Relaxed surfaces of MnNi3Al4 (R-3m)

Miller indices refer to the conventional cell with roughly a = 4.0 Å, c = 24.8 Å. A slab's termination, or an adsorbate's site, needn't be the most stable one. Unless it was free, the lattice is the bulk crystal's, which may come from another functional.

A (0001) slab (8 Al, 2 Mn and 6 Ni atoms, net moment 0.4 μB), relaxed in r2SCAN with the first 6 atoms held:
16
Lattice="4.0221 0 0 -2.011 3.4832 0 0 0 28.9023" pbc="T T F"
Al 0 2.322 12.027
Ni 2.011 1.161 12.846
Al 0 0 13.666
Al 2.011 1.161 15.237
Ni 0 0 16.135
Mn 0 2.322 16.895
Al 0 2.322 7.222
Ni 2.011 1.161 8.043
Mn 0 0 8.679
Ni 0 2.322 9.581
Al 2.011 1.161 10.441
Ni 2.011 1.161 17.656
Al 0 0 18.547
Al 2.011 1.161 20.103
Ni 0 0 20.907
Al 0 2.322 21.419

A (10-11) slab (24 Al, 6 Mn and 18 Ni atoms), relaxed in r2SCAN:
48
Lattice="4.0221 0 0 0 16.3589 0 0 0 24.6239" pbc="T T F"
Mn 0 0.152 7.1
Al 2.011 3.223 8.093
Al 0 11.506 8.165
Ni 2.011 0.851 8.267
Ni 0 9.072 8.254
Al 2.011 14.867 8.604
Al 0 6.663 8.712
Ni 0 4.284 8.923
Ni 2.011 12.502 8.921
Al 2.011 10.089 9.15
Al 0 1.926 9.277
Ni 2.011 7.729 9.438
Ni 0 15.922 9.539
Al 2.011 5.278 9.88
Al 0 13.522 9.911
Mn 0 8.717 10.549
Mn 2.011 0.51 10.643
Al 0 3.838 11.311
Al 2.011 12.015 11.28
Ni 2.011 9.599 11.607
Ni 0 1.412 11.687
Al 2.011 7.201 11.887
Al 0 15.381 11.972
Ni 2.011 4.832 12.312
Ni 0 13.011 12.312
Al 2.011 2.462 12.737
Al 0 10.641 12.652
Ni 0 8.251 12.937
Ni 2.011 0.064 13.017
Al 0 5.824 13.313
Al 2.011 14.006 13.344
Mn 2.011 9.153 13.981
Mn 0 0.946 14.075
Al 2.011 4.385 14.743
Al 0 12.499 14.714
Ni 0 10.099 15.086
Ni 2.011 1.934 15.186
Al 0 7.737 15.346
Al 2.011 15.932 15.473
Ni 0 5.379 15.701
Ni 2.011 13.52 15.703
Al 0 2.999 15.912
Al 2.011 11.155 16.021
Ni 0 0.591 16.369
Ni 2.011 8.811 16.357
Al 2.011 6.439 16.531
Al 0 14.516 16.459
Mn 0 9.508 17.525

A (10-14) slab (32 Al, 8 Mn and 24 Ni atoms), relaxed in r2SCAN:
64
Lattice="4.0221 0 0 0 18.6681 0 0 0 25.7231" pbc="T T F"
Al 2.011 8.86 7.665
Al 2.011 18.194 7.665
Mn 2.011 2.248 7.81
Mn 2.011 11.582 7.81
Ni 0 0.713 7.949
Ni 0 10.047 7.949
Al 0 5.157 7.99
Al 0 14.491 7.99
Ni 2.011 6.492 8.37
Ni 2.011 15.826 8.37
Ni 0 3.006 8.971
Al 0 7.718 8.95
Ni 0 12.34 8.971
Al 0 17.052 8.95
Al 2.011 4.377 9.577
Al 2.011 13.711 9.577
Al 0 0.91 10.276
Al 0 10.244 10.276
Ni 2.011 2.211 10.612
Ni 2.011 11.545 10.612
Al 2.011 6.859 10.782
Al 2.011 16.193 10.782
Mn 0 3.506 11.318
Mn 0 12.84 11.318
Ni 0 8.128 11.355
Ni 0 17.462 11.355
Al 2.011 0.077 11.967
Ni 2.011 4.728 12.009
Al 2.011 9.411 11.967
Ni 2.011 14.062 12.009
Al 0 6.078 12.609
Al 0 15.412 12.609
Al 2.011 2.587 13.115
Al 2.011 11.922 13.115
Ni 0 3.938 13.714
Ni 0 13.272 13.714
Al 0 8.589 13.756
Al 0 17.923 13.756
Ni 2.011 0.538 14.368
Mn 2.011 5.159 14.406
Ni 2.011 9.872 14.368
Mn 2.011 14.493 14.406
Al 0 1.807 14.941
Al 0 11.141 14.941
Ni 0 6.454 15.111
Ni 0 15.788 15.111
Al 2.011 7.756 15.447
Al 2.011 17.09 15.447
Al 0 4.288 16.146
Al 0 13.622 16.146
Al 2.011 0.947 16.773
Ni 2.011 5.659 16.752
Al 2.011 10.282 16.773
Ni 2.011 14.993 16.752
Ni 0 2.173 17.353
Ni 0 11.507 17.353
Al 2.011 3.509 17.733
Al 2.011 12.843 17.733
Ni 2.011 7.952 17.774
Ni 2.011 17.286 17.774
Mn 0 6.418 17.913
Mn 0 15.752 17.913
Al 0 9.14 18.059
Al 0 18.474 18.059

A (11-20) slab (48 Al, 12 Mn and 36 Ni atoms), relaxed in r2SCAN:
96
Lattice="6.9665 0 0 -2.3222 16.1932 0 0 0 24.3352" pbc="T T F"
Mn 3.483 0 7.033
Mn -1.161 8.097 7.033
Ni 5.864 0.737 7.206
Al 1.139 1.667 7.184
Ni 1.161 4.048 7.233
Al 1.183 6.429 7.184
Ni 3.425 7.36 7.206
Ni 1.22 8.833 7.206
Al 3.461 9.764 7.184
Ni 3.483 12.145 7.233
Al 3.505 14.526 7.184
Ni -1.22 15.457 7.206
Al 5.869 3.171 7.288
Al 3.42 4.926 7.288
Al 1.225 11.268 7.288
Al -1.225 13.022 7.288
Ni 2.338 0.761 9.107
Ni 4.644 4.048 9.129
Ni -0.015 7.336 9.107
Ni 4.66 8.857 9.107
Ni 0 12.145 9.129
Ni 2.307 15.432 9.107
Mn 0 0 9.184
Al 4.639 1.641 9.163
Al 2.314 3.213 9.176
Al 0.008 4.884 9.176
Al 4.65 6.455 9.163
Mn 2.322 8.097 9.184
Al -0.006 9.738 9.163
Al 4.636 11.309 9.176
Al 2.33 12.98 9.176
Al 0.006 14.552 9.163
Mn 3.483 0 11.142
Mn -1.161 8.097 11.142
Ni 5.802 0.758 11.177
Al 1.157 1.656 11.161
Al 5.808 3.227 11.154
Ni 1.161 4.048 11.182
Al 3.481 4.87 11.154
Al 1.165 6.441 11.161
Ni 3.486 7.339 11.177
Ni 1.158 8.855 11.177
Al 3.48 9.752 11.161
Al 1.164 11.323 11.154
Ni 3.483 12.145 11.182
Al -1.164 12.966 11.154
Al 3.487 14.537 11.161
Ni -1.158 15.435 11.177
Mn 0 0 13.193
Ni 2.319 0.758 13.158
Al 4.641 1.656 13.174
Al 2.325 3.227 13.182
Ni 4.644 4.048 13.153
Al -0.003 4.87 13.182
Al 4.648 6.441 13.174
Ni 0.003 7.339 13.158
Mn 2.322 8.097 13.193
Ni 4.641 8.855 13.158
Al -0.004 9.752 13.174
Al 4.647 11.323 13.182
Ni 0 12.145 13.153
Al 2.319 12.966 13.182
Al 0.004 14.537 13.174
Ni 2.325 15.435 13.158
Mn 3.483 0 15.152
Ni 5.821 0.761 15.229
Al 1.156 1.641 15.173
Al 5.797 3.213 15.159
Ni 1.161 4.048 15.207
Al 3.491 4.884 15.159
Al 1.167 6.455 15.173
Ni 3.468 7.336 15.229
Mn -1.161 8.097 15.152
Ni 1.176 8.857 15.229
Al 3.478 9.738 15.173
Al 1.153 11.309 15.159
Ni 3.483 12.145 15.207
Al -1.153 12.98 15.159
Al 3.489 14.552 15.173
Ni -1.176 15.432 15.229
Al 2.386 3.171 17.047
Al -0.063 4.926 17.047
Al 4.708 11.268 17.047
Al 2.259 13.022 17.047
Ni 2.381 0.737 17.129
Ni 4.644 4.048 17.102
Ni -0.059 7.36 17.129
Ni 4.703 8.833 17.129
Ni 0 12.145 17.102
Ni 2.264 15.457 17.129
Al 4.622 1.667 17.151
Al 4.666 6.429 17.151
Al -0.022 9.764 17.151
Al 0.022 14.526 17.151
Mn 0 0 17.302
Mn 2.322 8.097 17.302
